Relaxed structures from a DFT study of Bi(OtBu)3 adsorbed on bare Cu(111)

They can include metastable forms and reference structures, such as a clean host or a free molecule. Learned potentials proposed many of the starting structures, and made any amorphous part.

The free adsorbate (BiC12H27O3), relaxed in rev-vdW-DF2:
43
BiC12H27O3
Bi -0.062 -1.496 -0.674
C -3.873 -0.682 1.211
C -2.757 -0.186 0.289
C -3.15 -0.398 -1.177
C -2.457 1.294 0.551
O -1.598 -0.97 0.64
H -3.566 -0.572 2.261
H -4.797 -0.106 1.054
H -4.082 -1.745 1.022
H -4.08 0.14 -1.416
H -2.367 -0.012 -1.85
H -3.318 -1.468 -1.381
H -3.343 1.915 0.344
H -2.174 1.437 1.604
H -1.626 1.63 -0.085
C 0.565 0.586 -3.653
C 1.173 0.904 -2.282
C 1.349 2.418 -2.119
C 2.526 0.202 -2.12
O 0.258 0.515 -1.247
H 0.433 -0.502 -3.778
H -0.419 1.066 -3.749
H 1.209 0.939 -4.473
H 0.375 2.92 -2.203
H 2.024 2.823 -2.888
H 1.767 2.641 -1.127
H 2.928 0.367 -1.111
H 3.255 0.575 -2.856
H 2.434 -0.886 -2.274
C 3.051 -1.381 2.426
C 1.596 -1.103 2.041
C 0.639 -1.76 3.04
C 1.347 0.404 1.964
O 1.433 -1.731 0.748
H 3.238 -2.464 2.446
H 3.274 -0.967 3.421
H 3.733 -0.924 1.694
H 0.812 -2.846 3.067
H -0.403 -1.574 2.746
H 0.797 -1.358 4.052
H 0.308 0.615 1.674
H 2.013 0.871 1.225
H 1.534 0.87 2.944

The free adsorbate (BiC12H27O3), relaxed in vdW-DF2:
43
BiC12H27O3
Bi -0.057 -1.552 -0.722
C -3.923 -0.657 1.25
C -2.803 -0.163 0.311
C -3.257 -0.258 -1.162
C -2.39 1.282 0.665
O -1.671 -1.063 0.574
H -3.581 -0.632 2.286
H -4.809 -0.022 1.16
H -4.201 -1.684 1.004
H -4.15 0.348 -1.33
H -2.475 0.109 -1.832
H -3.498 -1.294 -1.42
H -3.237 1.963 0.545
H -2.057 1.33 1.704
H -1.575 1.613 0.021
C 0.757 0.378 -3.748
C 1.178 0.938 -2.37
C 1.079 2.479 -2.367
C 2.617 0.497 -2.019
O 0.238 0.496 -1.345
H 0.829 -0.715 -3.765
H -0.275 0.659 -3.968
H 1.399 0.762 -4.546
H 0.057 2.79 -2.591
H 1.749 2.914 -3.114
H 1.35 2.869 -1.384
H 2.896 0.864 -1.031
H 3.332 0.884 -2.751
H 2.706 -0.594 -2.01
C 3.064 -1.548 2.486
C 1.622 -1.182 2.076
C 0.602 -1.794 3.059
C 1.459 0.349 1.992
O 1.445 -1.801 0.753
H 3.186 -2.633 2.51
H 3.292 -1.149 3.479
H 3.778 -1.135 1.771
H 0.712 -2.88 3.082
H -0.416 -1.551 2.752
H 0.765 -1.409 4.07
H 0.449 0.62 1.682
H 2.166 0.771 1.275
H 1.649 0.802 2.97
